Relaxed structures from a DFT study of Ti substituting for Si at the coincidence interface of C54 TiSi2(001) with Ti-terminated TiN(111)

They can include metastable forms and reference structures, such as a clean host or a free molecule. Learned potentials proposed many of the starting structures, and made any amorphous part.

A periodic cell (N57Si83Ti119), relaxed in r2SCAN with the first 59 atoms held:
259
Lattice="11.873 4.1324 0 2.3153 12.3972 0 -0.4881 -0.3071 22.7451" pbc="T T T"
N 1.489 0.721 18.71
N 5.993 2.881 18.668
N 3.136 3.07 18.7
N 7.623 5.269 18.695
N 4.684 5.479 18.718
N 9.222 7.666 18.739
N 3.45 8.088 18.72
N 10.833 10.036 18.676
N 7.937 10.29 18.726
N 2.166 10.709 18.737
N 12.441 12.46 18.709
N 9.554 12.662 18.678
N 6.671 12.865 18.701
N 11.152 15.067 18.676
N 10.489 5.062 18.759
N 1.853 5.725 18.753
N 12.097 7.457 18.769
N 6.315 7.886 18.763
N 5.061 10.464 18.775
Ti 6.109 4.567 19.762
Ti 10.93 11.698 19.77
Ti 0.026 -0.016 19.913
Ti 4.564 2.109 19.883
Ti 1.655 2.391 19.912
Ti 8.968 4.285 19.94
Ti 7.717 6.919 19.888
Ti 4.81 7.104 19.927
Ti 12.232 9.164 19.925
Ti 9.324 9.356 19.869
Ti 3.497 9.743 19.923
Ti 8.077 11.992 19.931
Ti 5.141 12.143 19.874
Ti 12.467 14.15 19.894
Ti 9.672 14.332 19.906
Ti 3.227 4.673 19.955
Ti 10.572 6.721 20.025
Ti 1.941 7.447 19.95
Ti 6.492 9.552 20.028
Si 1.203 1.204 22.134
Si 3.486 2.709 22.093
Si 8.522 5.519 22.101
Si 6.182 6.657 22.086
Si 1.659 9.376 22.079
Si 10.833 9.557 22.088
Si 8.543 10.79 22.101
Si 3.856 11.013 22.117
Si 8.488 13.602 22.071
Si 10.798 15.091 22.109
Si 3.765 5.577 22.229
Si 1.316 6.602 22.236
Ti 6.071 3.892 22.257
Ti 1.279 3.96 22.319
Ti 10.782 3.991 22.339
Ti 3.899 8.213 22.34
Ti 8.494 8.15 22.325
Ti 6.212 12.269 22.303
Ti 10.915 12.4 22.256
Si 10.831 6.714 22.496
Si 6.184 9.599 22.482
Ti 5.42 2.265 1.521
Ti 12.556 14.663 1.521
Si 3.078 3.677 1.627
Si 7.857 3.67 1.587
Si 5.365 5.009 1.599
Ti 7.802 6.393 1.615
Si 3.034 9.114 1.625
Ti 10.18 10.526 1.6
Si 3.064 11.909 1.619
Si 7.842 11.877 1.65
Si 12.604 11.919 1.591
Si 5.349 13.279 1.593
Si 10.11 13.268 1.573
Ti 0.707 2.237 1.719
Si 10.128 5.043 1.684
Ti 3.047 6.389 1.673
Si 5.48 7.776 1.698
Si 10.174 7.785 1.724
Si 7.807 9.126 1.714
Si 12.498 9.13 1.681
Ti 5.391 10.551 1.696
Si 5.473 3.643 3.732
Si 10.217 3.653 3.748
Si 10.199 11.947 3.735
Si 7.714 13.287 3.723
Si 12.47 13.299 3.712
Ti 10.127 14.667 3.736
Si 0.643 0.844 3.82
Ti 3.052 2.266 3.751
Si 0.709 3.664 3.8
Si 3.017 5.001 3.782
Si 7.753 4.987 3.776
Ti 5.429 6.367 3.784
Ti 10.173 6.389 3.833
Si 3.083 7.785 3.763
Si 7.83 7.766 3.809
Si 5.391 9.134 3.79
Si 10.139 9.164 3.792
Ti 3.018 10.534 3.759
Ti 7.79 10.538 3.799
Ti 12.543 10.559 3.765
Si 5.43 11.955 3.792
Ti 1.83 8.492 5.831
Si 4.309 1.625 5.867
Si 1.838 2.919 5.901
Si 6.594 2.959 5.907
Ti 4.246 4.335 5.902
Ti 9.004 4.347 5.919
Si 1.884 5.741 5.885
Si 6.662 5.719 5.945
Si 4.183 7.07 5.872
Ti 6.59 8.451 5.918
Ti 11.36 8.477 5.905
Si 9.007 9.845 5.909
Si 4.231 9.881 5.871
Si 6.551 11.206 5.897
Si 11.306 11.243 5.881
Ti 4.21 12.601 5.942
Ti 8.96 12.615 5.853
Si 11.37 14.019 5.882
Si 13.668 15.38 5.909
Si 11.425 5.727 5.962
Si 8.934 7.064 5.958
Ti 4.253 8.481 7.936
Si 1.838 9.894 7.94
Ti 1.89 4.337 7.993
Si 4.251 5.756 8.042
Si 1.865 7.184 8.002
Si 6.667 9.871 8.011
Si 11.378 9.893 7.989
Si 8.996 11.221 7.974
Ti 6.568 12.63 7.974
Si 9.021 13.962 7.996
Si 11.271 15.349 8.044
Si 1.937 1.599 8.091
Si 4.205 2.96 8.065
Ti 6.58 4.342 8.146
Ti 11.396 4.352 8.147
Si 9.019 5.736 8.114
Si 6.525 7.099 8.102
Si 11.302 7.123 8.056
Ti 8.974 8.478 8.095
Si 4.184 11.156 8.08
Ti 11.368 12.622 8.078
Si 7.847 11.985 9.939
Si 12.477 9.055 9.967
Ti 0.579 2.228 10.138
Ti 5.568 2.304 10.095
Ti 2.881 6.316 10.117
Ti 2.873 9.105 10.11
Ti 10.2 10.546 10.12
Ti 5.553 10.629 10.123
Ti 12.528 14.855 10.127
Ti 7.706 6.318 10.184
Si 5.337 7.995 10.198
Si 2.916 3.526 10.325
Si 7.845 3.627 10.318
Si 10.12 7.891 10.339
Si 7.815 9.137 10.337
Si 10.148 13.175 10.332
Si 5.587 13.348 10.31
Si 10.14 5.118 10.361
Si 5.133 5.159 10.35
Si 3.301 11.767 10.369
Si 12.451 12.095 10.467
Ti 12.171 9.099 12.42
Ti 8.088 11.934 12.412
Ti 4.455 2.146 12.526
Ti 9.001 4.321 12.529
Ti 6.197 4.514 12.544
Ti 3.299 4.777 12.523
Ti 10.589 6.671 12.508
Ti 4.846 7.062 12.481
Ti 6.441 9.493 12.514
Ti 3.607 9.83 12.546
Ti 5.143 12.146 12.533
Ti 9.703 14.381 12.495
Ti -0.081 0.029 12.558
Ti 1.653 2.39 12.568
Ti 1.97 7.381 12.579
Ti 9.337 9.299 12.566
Ti 10.933 11.726 12.582
Ti 12.578 14.055 12.626
Ti 7.741 6.953 12.685
N 2.991 1.411 13.732
N 0.121 1.66 13.739
N 4.629 3.813 13.706
N 1.731 4.06 13.673
N 6.228 6.197 13.736
N 3.347 6.427 13.736
N 10.723 8.368 13.719
N 4.953 8.789 13.696
N 2.112 9.037 13.734
N 12.339 10.762 13.697
N 9.432 10.987 13.709
N 6.57 11.2 13.676
N 3.658 11.456 13.739
N 11.052 13.391 13.736
N 8.18 13.598 13.676
N 7.516 3.593 13.757
N 9.115 5.99 13.761
N 7.832 8.62 13.763
N 12.679 15.763 13.755
Ti 5.984 2.868 14.919
Ti 3.107 3.09 14.945
Ti 4.737 5.484 14.94
Ti 1.839 5.688 14.928
Ti 12.103 7.448 14.931
Ti 3.459 8.095 14.948
Ti 10.847 10.055 14.923
Ti 7.941 10.268 14.937
Ti 5.07 10.483 14.935
Ti 9.557 12.662 14.916
Ti 6.681 12.866 14.911
Ti 1.494 0.694 14.951
Ti 10.481 5.056 14.965
Ti 7.608 5.263 14.968
Ti 9.225 7.673 14.981
Ti 6.327 7.879 14.967
Ti 2.197 10.698 14.967
Ti 12.456 12.44 14.96
Ti 11.183 15.049 14.957
N -0.006 -0.016 16.239
N 4.487 2.141 16.198
N 1.607 2.377 16.225
N 8.996 4.332 16.23
N 6.1 4.54 16.21
N 3.217 4.762 16.214
N 10.612 6.718 16.236
N 7.726 6.94 16.24
N 4.833 7.152 16.23
N 1.96 7.369 16.223
N 12.218 9.111 16.217
N 9.329 9.326 16.224
N 6.446 9.541 16.234
N 3.578 9.761 16.235
N 10.94 11.715 16.206
N 8.054 11.936 16.204
N 5.188 12.149 16.219
N 12.57 14.115 16.229
N 9.676 14.322 16.203
Ti 2.985 1.426 17.488
Ti 0.116 1.659 17.528
Ti 7.492 3.605 17.466
Ti 4.593 3.823 17.47
Ti 1.724 4.045 17.516
Ti 9.107 5.996 17.524
Ti 6.209 6.218 17.489
Ti 3.34 6.422 17.507
Ti 10.726 8.385 17.507
Ti 7.817 8.601 17.529
Ti 4.953 8.828 17.534
Ti 2.059 9.041 17.504
Ti 12.335 10.776 17.48
Ti 9.438 10.981 17.464
Ti 6.562 11.204 17.51
Ti 3.685 11.433 17.502
Ti 11.062 13.391 17.471
Ti 8.185 13.602 17.473
Ti 12.686 15.788 17.518

A periodic cell (N57Si83Ti119), relaxed in r2SCAN with the first 59 atoms held:
259
Lattice="11.873 4.1324 0 2.3153 12.3972 0 -0.4881 -0.3071 22.7451" pbc="T T T"
N 1.489 0.721 18.71
N 5.993 2.881 18.668
N 3.136 3.07 18.7
N 7.623 5.269 18.695
N 4.684 5.479 18.718
N 9.222 7.666 18.739
N 3.45 8.088 18.72
N 10.833 10.036 18.676
N 7.937 10.29 18.726
N 2.166 10.709 18.737
N 12.441 12.46 18.709
N 9.554 12.662 18.678
N 6.671 12.865 18.701
N 11.152 15.067 18.676
N 10.489 5.062 18.759
N 1.853 5.725 18.753
N 12.097 7.457 18.769
N 6.315 7.886 18.763
N 5.061 10.464 18.775
Ti 6.109 4.567 19.762
Ti 10.93 11.698 19.77
Ti 0.026 -0.016 19.913
Ti 4.564 2.109 19.883
Ti 1.655 2.391 19.912
Ti 8.968 4.285 19.94
Ti 7.717 6.919 19.888
Ti 4.81 7.104 19.927
Ti 12.232 9.164 19.925
Ti 9.324 9.356 19.869
Ti 3.497 9.743 19.923
Ti 8.077 11.992 19.931
Ti 5.141 12.143 19.874
Ti 12.467 14.15 19.894
Ti 9.672 14.332 19.906
Ti 3.227 4.673 19.955
Ti 10.572 6.721 20.025
Ti 1.941 7.447 19.95
Ti 6.492 9.552 20.028
Si 1.203 1.204 22.134
Si 3.486 2.709 22.093
Si 8.522 5.519 22.101
Si 6.182 6.657 22.086
Si 1.659 9.376 22.079
Si 10.833 9.557 22.088
Si 8.543 10.79 22.101
Si 3.856 11.013 22.117
Si 8.488 13.602 22.071
Si 10.798 15.091 22.109
Si 3.765 5.577 22.229
Si 1.316 6.602 22.236
Ti 6.071 3.892 22.257
Ti 1.279 3.96 22.319
Ti 10.782 3.991 22.339
Ti 3.899 8.213 22.34
Ti 8.494 8.15 22.325
Ti 6.212 12.269 22.303
Ti 10.915 12.4 22.256
Si 10.831 6.714 22.496
Si 6.184 9.599 22.482
Ti 5.436 2.285 1.52
Ti 12.571 14.676 1.532
Si 3.097 3.7 1.622
Si 7.877 3.683 1.588
Si 5.385 5.027 1.602
Ti 7.82 6.409 1.62
Si 3.051 9.138 1.637
Ti 10.198 10.547 1.599
Si 3.08 11.924 1.622
Si 7.862 11.901 1.645
Si 12.625 11.942 1.592
Si 5.365 13.299 1.591
Si 10.127 13.287 1.582
Ti 0.724 2.257 1.716
Si 10.147 5.056 1.689
Ti 3.068 6.414 1.68
Si 5.496 7.798 1.7
Si 10.189 7.805 1.721
Si 7.824 9.146 1.714
Si 12.518 9.154 1.679
Ti 5.41 10.57 1.7
Ti 3.089 2.293 3.744
Si 5.516 3.668 3.73
Si 10.249 11.97 3.736
Si 7.753 13.315 3.72
Si 12.515 13.313 3.744
Si 0.679 0.87 3.817
Si 0.747 3.691 3.789
Si 10.266 3.669 3.765
Si 3.058 5.024 3.78
Si 7.799 5.008 3.788
Ti 5.468 6.391 3.785
Ti 10.215 6.413 3.83
Si 3.113 7.817 3.783
Si 7.868 7.789 3.812
Si 5.433 9.159 3.802
Si 10.177 9.188 3.783
Ti 3.065 10.555 3.781
Ti 7.828 10.565 3.793
Ti 12.579 10.583 3.763
Si 5.47 11.979 3.788
Ti 10.173 14.687 3.752
Ti 9.011 12.663 5.845
Si 4.355 1.676 5.854
Si 1.889 2.965 5.886
Si 6.641 3.002 5.912
Ti 4.296 4.386 5.904
Ti 9.057 4.376 5.939
Si 1.918 5.766 5.879
Si 6.719 5.76 5.946
Si 4.251 7.112 5.88
Ti 1.886 8.518 5.898
Ti 6.655 8.49 5.929
Ti 11.397 8.504 5.885
Si 4.298 9.906 5.899
Si 9.049 9.879 5.898
Si 11.364 11.249 5.905
Si 6.606 11.255 5.891
Ti 4.262 12.646 5.927
Si 11.427 14.046 5.912
Si 13.713 15.412 5.924
Si 11.468 5.761 5.96
Si 8.988 7.101 5.959
Si 9.036 11.274 7.938
Ti 1.907 4.359 7.965
Si 4.367 5.808 8.032
Si 1.915 7.085 8.004
Ti 4.312 8.515 7.987
Si 1.908 9.918 8.014
Si 6.716 9.926 8.012
Si 11.406 9.878 7.983
Ti 6.609 12.696 7.962
Si 9.081 14.018 7.998
Si 1.971 1.643 8.076
Si 4.25 3.036 8.072
Ti 6.661 4.385 8.136
Ti 11.461 4.395 8.146
Si 9.095 5.779 8.105
Si 6.631 7.128 8.13
Si 11.359 7.18 8.052
Ti 9.03 8.537 8.091
Si 4.262 11.247 8.053
Ti 11.416 12.633 8.095
Si 11.326 15.382 8.101
Si 7.902 12.059 9.917
Si 3.171 9.364 10
Ti 0.656 2.37 10.119
Ti 5.604 2.385 10.1
Ti 0.933 5.661 10.101
Ti 3.253 6.735 10.122
Ti 5.601 10.707 10.103
Ti 10.197 10.68 10.091
Ti 7.942 6.48 10.195
Ti 12.708 14.921 10.16
Si 2.927 3.682 10.264
Si 7.903 3.717 10.317
Si 5.199 5.126 10.341
Si 5.569 8.076 10.268
Si 10.572 8.165 10.319
Si 7.882 9.3 10.321
Si 3.389 11.951 10.345
Si 10.184 13.271 10.319
Si 5.623 13.435 10.313
Si 10.249 5.15 10.368
Si 12.549 12.33 10.47
Ti 3.568 9.817 12.431
Ti 8.074 11.911 12.404
Ti 4.451 2.146 12.522
Ti 9.015 4.338 12.531
Ti 3.266 4.801 12.509
Ti 10.576 6.681 12.497
Ti 4.861 7.074 12.504
Ti 12.122 9.032 12.537
Ti 9.324 9.279 12.534
Ti 6.43 9.49 12.503
Ti 5.136 12.141 12.519
Ti 9.69 14.386 12.5
Ti -0.077 0.013 12.554
Ti 1.649 2.376 12.562
Ti 6.196 4.513 12.556
Ti 1.948 7.353 12.555
Ti 10.954 11.71 12.554
Ti 12.541 14.071 12.641
Ti 7.713 6.938 12.707
N 2.984 1.408 13.729
N 0.113 1.655 13.729
N 4.615 3.817 13.688
N 1.726 4.043 13.688
N 6.212 6.187 13.75
N 3.337 6.428 13.732
N 10.691 8.352 13.749
N 4.932 8.796 13.684
N 2.095 9.031 13.694
N 12.328 10.742 13.705
N 9.429 10.98 13.691
N 6.559 11.194 13.666
N 3.654 11.435 13.72
N 11.033 13.38 13.73
N 8.172 13.591 13.668
N 7.517 3.594 13.758
N 9.107 5.989 13.773
N 7.822 8.613 13.76
N 12.674 15.767 13.76
Ti 1.489 0.691 14.945
Ti 5.974 2.864 14.916
Ti 3.103 3.094 14.937
Ti 4.723 5.477 14.943
Ti 1.829 5.684 14.936
Ti 3.443 8.092 14.929
Ti 10.826 10.054 14.931
Ti 7.931 10.264 14.927
Ti 5.059 10.474 14.912
Ti 9.551 12.658 14.906
Ti 6.676 12.862 14.905
Ti 10.479 5.051 14.964
Ti 7.598 5.258 14.979
Ti 12.097 7.434 14.952
Ti 9.222 7.672 14.984
Ti 6.319 7.871 14.976
Ti 2.192 10.689 14.951
Ti 12.443 12.429 14.953
Ti 11.176 15.048 14.961
N -0.008 -0.022 16.233
N 4.483 2.137 16.196
N 1.605 2.369 16.225
N 8.994 4.329 16.232
N 6.093 4.537 16.212
N 3.21 4.757 16.216
N 10.606 6.714 16.242
N 7.716 6.937 16.245
N 4.822 7.153 16.229
N 1.955 7.369 16.217
N 12.211 9.108 16.222
N 9.32 9.324 16.226
N 6.439 9.543 16.227
N 3.572 9.758 16.223
N 10.934 11.713 16.205
N 8.05 11.934 16.199
N 5.184 12.142 16.209
N 12.567 14.112 16.224
N 9.669 14.318 16.199
Ti 2.983 1.424 17.485
Ti 0.114 1.655 17.529
Ti 7.49 3.603 17.467
Ti 4.592 3.821 17.47
Ti 1.723 4.041 17.52
Ti 9.104 5.994 17.524
Ti 6.203 6.218 17.492
Ti 3.338 6.422 17.505
Ti 10.723 8.384 17.512
Ti 7.814 8.6 17.529
Ti 4.949 8.829 17.528
Ti 2.058 9.04 17.499
Ti 12.334 10.777 17.481
Ti 9.436 10.981 17.461
Ti 6.558 11.203 17.507
Ti 3.683 11.431 17.495
Ti 11.06 13.389 17.469
Ti 8.183 13.6 17.472
Ti 12.686 15.785 17.517

A slab (N57Si83Ti119, net moment 9.9 μB), relaxed in r2SCAN with the first 59 atoms held:
259
Lattice="11.873 4.1324 0 2.3153 12.3972 0 0 0 33.44" pbc="T T F"
N 5.993 2.881 12.629
N 10.833 10.036 12.637
N 9.554 12.662 12.638
N 11.152 15.067 12.637
N 1.489 0.721 12.671
N 3.136 3.07 12.661
N 10.489 5.062 12.72
N 7.623 5.269 12.656
N 4.684 5.479 12.679
N 1.853 5.725 12.714
N 12.097 7.457 12.729
N 9.222 7.666 12.7
N 6.315 7.886 12.724
N 3.45 8.088 12.681
N 7.937 10.29 12.687
N 5.061 10.464 12.736
N 2.166 10.709 12.698
N 12.441 12.46 12.67
N 6.671 12.865 12.661
Ti 6.109 4.567 13.722
Ti 10.93 11.698 13.731
Ti 4.564 2.109 13.843
Ti 7.717 6.919 13.849
Ti 9.324 9.356 13.83
Ti 5.141 12.143 13.834
Ti 1.655 2.391 13.873
Ti 8.968 4.285 13.901
Ti 3.227 4.673 13.916
Ti 4.81 7.104 13.888
Ti 1.941 7.447 13.91
Ti 12.232 9.164 13.885
Ti 3.497 9.743 13.884
Ti 8.077 11.992 13.892
Ti 2.341 12.381 13.874
Ti 12.467 14.15 13.855
Ti 9.672 14.332 13.866
Ti 10.572 6.721 13.986
Ti 6.492 9.552 13.988
Si 6.182 6.657 16.047
Si 10.833 9.557 16.049
Si 13.532 13.508 16.039
Si 8.488 13.602 16.032
Si 1.203 1.204 16.094
Si 3.486 2.709 16.054
Si 8.522 5.519 16.061
Si 8.543 10.79 16.062
Si 3.856 11.013 16.078
Si 10.798 15.091 16.07
Ti 6.071 3.892 16.218
Si 3.765 5.577 16.19
Si 1.316 6.602 16.196
Ti 10.915 12.4 16.217
Ti 1.279 3.96 16.28
Ti 10.782 3.991 16.3
Ti 3.899 8.213 16.301
Ti 8.494 8.15 16.286
Ti 6.212 12.269 16.264
Si 6.184 9.599 16.443
Si 10.831 6.714 16.457
Ti 4.487 2.156 6.504
Ti 1.608 2.374 6.511
Ti 8.99 4.334 6.507
Ti 6.105 4.552 6.503
Ti 3.221 4.768 6.507
Ti 10.602 6.723 6.513
Ti 7.722 6.942 6.51
Ti 4.84 7.162 6.512
Ti 1.958 7.378 6.51
Ti 12.214 9.114 6.511
Ti 9.335 9.329 6.511
Ti 6.454 9.549 6.514
Ti 3.574 9.771 6.515
Ti 10.95 11.724 6.502
Ti 8.069 11.94 6.505
Ti 5.188 12.159 6.512
Ti 2.311 12.38 6.511
Ti 12.569 14.12 6.505
Ti 9.687 14.337 6.499
N 2.988 1.43 7.669
N 7.487 3.608 7.662
N 4.602 3.825 7.662
N 1.722 4.042 7.671
N 11.983 5.782 7.675
N 9.105 5.999 7.674
N 6.219 6.218 7.67
N 3.337 6.437 7.67
N 10.717 8.387 7.674
N 7.835 8.604 7.674
N 4.954 8.824 7.676
N 2.076 9.045 7.673
N 12.332 10.783 7.669
N 9.449 10.996 7.667
N 6.569 11.214 7.671
N 3.691 11.435 7.677
N 11.066 13.394 7.662
N 8.183 13.609 7.662
N 12.685 15.788 7.67
Ti 1.488 0.705 8.904
Ti 5.984 2.881 8.884
Ti 3.102 3.098 8.897
Ti 10.484 5.058 8.91
Ti 7.601 5.277 8.893
Ti 4.717 5.491 8.893
Ti 1.841 5.707 8.904
Ti 12.099 7.448 8.909
Ti 9.216 7.665 8.908
Ti 6.334 7.882 8.91
Ti 3.455 8.1 8.91
Ti 10.832 10.055 8.895
Ti 7.947 10.27 8.903
Ti 5.069 10.488 8.909
Ti 2.189 10.712 8.903
Ti 12.447 12.451 8.89
Ti 9.564 12.665 8.885
Ti 6.682 12.88 8.895
Ti 11.183 15.063 8.893
N 4.485 2.151 10.164
N 1.603 2.375 10.187
N 8.989 4.337 10.173
N 6.1 4.553 10.16
N 3.214 4.766 10.177
N 10.603 6.721 10.19
N 7.722 6.94 10.186
N 4.831 7.161 10.185
N 1.955 7.379 10.178
N 12.216 9.111 10.184
N 9.33 9.321 10.183
N 6.448 9.542 10.194
N 3.57 9.766 10.191
N 10.947 11.721 10.165
N 8.058 11.937 10.171
N 5.184 12.153 10.183
N 12.565 14.125 10.173
N 9.678 14.333 10.156
N 14.18 16.515 10.19
Ti 7.493 3.609 11.426
Ti 4.593 3.826 11.432
Ti 6.208 6.224 11.443
Ti 12.336 10.778 11.444
Ti 9.437 10.984 11.431
Ti 11.062 13.397 11.428
Ti 8.186 13.605 11.437
Ti 2.983 1.427 11.451
Ti 1.724 4.044 11.482
Ti 11.985 5.788 11.489
Ti 9.107 5.997 11.474
Ti 3.337 6.426 11.472
Ti 10.722 8.379 11.472
Ti 7.82 8.6 11.484
Ti 4.952 8.828 11.498
Ti 2.057 9.044 11.457
Ti 6.563 11.204 11.478
Ti 3.681 11.436 11.461
Ti 12.684 15.79 11.474
Ti 4.929 1.941 18.236
Ti 12.069 14.343 18.231
Si 7.37 3.344 18.296
Si 2.593 3.351 18.34
Si 4.872 4.684 18.314
Ti 7.312 6.072 18.32
Si 2.538 8.795 18.34
Ti 9.692 10.207 18.306
Si 2.582 11.587 18.325
Si 12.118 11.604 18.306
Si 4.858 12.952 18.321
Si 9.621 12.954 18.286
Si 9.637 4.72 18.386
Ti 2.555 6.073 18.392
Ti 12.093 6.052 18.422
Si 4.991 7.452 18.405
Si 9.682 7.464 18.429
Si 7.316 8.811 18.424
Si 12.009 8.81 18.391
Ti 4.903 10.232 18.41
Si 7.354 11.561 18.36
Si 4.995 3.32 20.444
Si 9.718 11.621 20.44
Si 7.236 12.958 20.444
Si 12.002 12.969 20.436
Si 0.161 0.521 20.511
Ti 2.569 1.946 20.487
Si 2.528 4.678 20.507
Si 7.264 4.665 20.474
Ti 4.937 6.05 20.502
Ti 9.691 6.064 20.534
Si 7.334 7.442 20.517
Si 2.588 7.468 20.499
Si 12.096 7.471 20.512
Si 4.916 8.794 20.494
Si 9.664 8.844 20.497
Ti 2.552 10.204 20.485
Ti 7.301 10.216 20.514
Ti 12.066 10.224 20.478
Si 4.988 11.617 20.532
Ti 9.647 14.346 20.452
Si 12.07 15.715 20.452
Si 6.12 2.634 22.635
Ti 3.777 4 22.607
Ti 8.528 4.011 22.596
Si 1.385 5.388 22.637
Si 3.726 6.748 22.616
Si 8.468 6.746 22.64
Ti 10.861 8.133 22.61
Ti 6.117 8.159 22.637
Si 3.77 9.477 22.606
Si 8.5 9.493 22.624
Si 10.822 10.884 22.558
Ti 3.724 12.29 22.61
Ti 8.48 12.29 22.568
Ti 13.224 12.284 22.604
Si 6.134 13.665 22.597
Si 10.899 13.692 22.566
Si 13.204 15.044 22.619
Si 1.356 2.643 22.651
Si 6.168 5.415 22.65
Si 10.941 5.388 22.657
Si 6.083 10.825 22.727
Si 3.878 10.775 24.596
Si 8.254 10.795 24.621
Si 3.604 5.382 24.676
Si 8.568 5.378 24.734
Si 10.768 9.561 24.709
Si 13.102 10.917 24.745
Ti 10.801 12.262 24.673
Si 8.533 13.626 24.738
Si 13.302 13.684 24.736
Si 10.839 15.029 24.731
Si 1.44 1.262 24.753
Si 3.793 2.638 24.788
Ti 1.352 4.024 24.846
Ti 6.148 4.046 24.826
Si 10.844 6.78 24.774
Si 6.135 6.861 24.752
Ti 3.643 8.068 24.783
Ti 8.506 8.103 24.806
Ti 6.117 12.357 24.772
Ti 10.989 3.991 24.854
Ti 6.182 9.434 25.784
Si 4.873 5.716 26.672
Si 7.471 3.214 26.844
Ti 7.369 6.124 26.844
Ti 9.442 10.325 26.769
Si 2.565 0.905 26.917
Si 3.001 3.394 26.93
Si 9.534 4.765 26.938
Ti 2.39 6.036 26.856
Ti 12.141 6.197 26.858
Si 2.184 8.625 26.932
Si 11.774 9.046 26.868
Si 11.895 11.637 26.923
Ti 7.362 14.109 26.875
Ti 12.136 14.414 26.854
Si 9.854 7.489 26.955
Ti 3.931 10.67 27.045
Si 9.839 13.015 26.951
Si 4.411 8.041 27.343
Si 6.449 11.608 27.284
Si 7.872 8.493 27.564
Si 13.81 16.251 27.598
